Relaxed crystal structures

Rb2ScInO4 (R-3m), relaxed in r2SCAN:
{"group": "R-3m", "cell": {"a": 3.297, "c": 38.462}, "sites": [["In", "3a", 0, 0, 0], ["Sc", "3b", 0, 0, 0.5], ["Rb", "6c", 0, 0, 0.2495], ["O", "6c", 0, 0, 0.3629], ["O", "6c", 0, 0, 0.1391]]}

Rb2MgSnO4 (P2/m), relaxed in r2SCAN:
{"group": "P2/m", "cell": {"a": 5.571, "b": 3.256, "c": 6.633, "beta": 106.19}, "sites": [["Sn", "1a", 0, 0, 0], ["Mg", "1e", 0.5, 0.5, 0], ["Rb", "1f", 0, 0.5, 0.5], ["Rb", "1g", 0.5, 0, 0.5], ["O", "2m", 0.7358, 0, 0.1643], ["O", "2n", 0.217, 0.5, 0.1725]]}

Rb2ScInO4 (P-3m1), relaxed in r2SCAN:
{"group": "P-3m1", "cell": {"a": 3.295, "c": 12.803}, "sites": [["In", "1a", 0, 0, 0], ["Sc", "1b", 0, 0, 0.5], ["Rb", "2d", "1/3", "2/3", 0.7485], ["O", "2d", "1/3", "2/3", 0.0889], ["O", "2d", "1/3", "2/3", 0.4171]]}

Rb2CaSnO4 (P2/m), relaxed in r2SCAN:
{"group": "P2/m", "cell": {"a": 5.899, "b": 3.369, "c": 6.723, "beta": 107.14}, "sites": [["Sn", "1a", 0, 0, 0], ["Ca", "1e", 0.5, 0.5, 0], ["Rb", "1f", 0, 0.5, 0.5], ["Rb", "1g", 0.5, 0, 0.5], ["O", "2m", 0.7621, 0, 0.1708], ["O", "2n", 0.203, 0.5, 0.1767]]}

Rb2ScInO4 (P2/m), relaxed in r2SCAN:
{"group": "P2/m", "cell": {"a": 5.725, "b": 3.291, "c": 6.7, "beta": 106.78}, "sites": [["In", "1a", 0, 0, 0], ["Sc", "1e", 0.5, 0.5, 0], ["Rb", "1f", 0, 0.5, 0.5], ["Rb", "1g", 0.5, 0, 0.5], ["O", "2m", 0.714, 0, 0.1712], ["O", "2n", 0.2303, 0.5, 0.1727]]}

Rb2ScInO4 (Pmma), relaxed in r2SCAN:
{"group": "Pmma", "cell": {"a": 12.812, "b": 3.29, "c": 5.724}, "sites": [["In", "2a", 0, 0, 0], ["Sc", "2d", 0, 0.5, 0.5], ["Rb", "2e", 0.25, 0, 0.6692], ["Rb", "2f", 0.25, 0.5, 0.1687], ["O", "4i", 0.0859, 0, 0.3439], ["O", "4j", 0.0864, 0.5, 0.8279]]}

Rb2ScInO4 (I-4), relaxed in r2SCAN:
{"group": "I-4", "cell": {"a": 6.064, "c": 8.386}, "sites": [["In", "2a", 0, 0, 0], ["Sc", "2c", 0, 0.5, 0.25], ["Rb", "2b", 0, 0, 0.5], ["Rb", "2d", 0, 0.5, 0.75], ["O", "8g", 0.1351, 0.257, 0.1264]]}
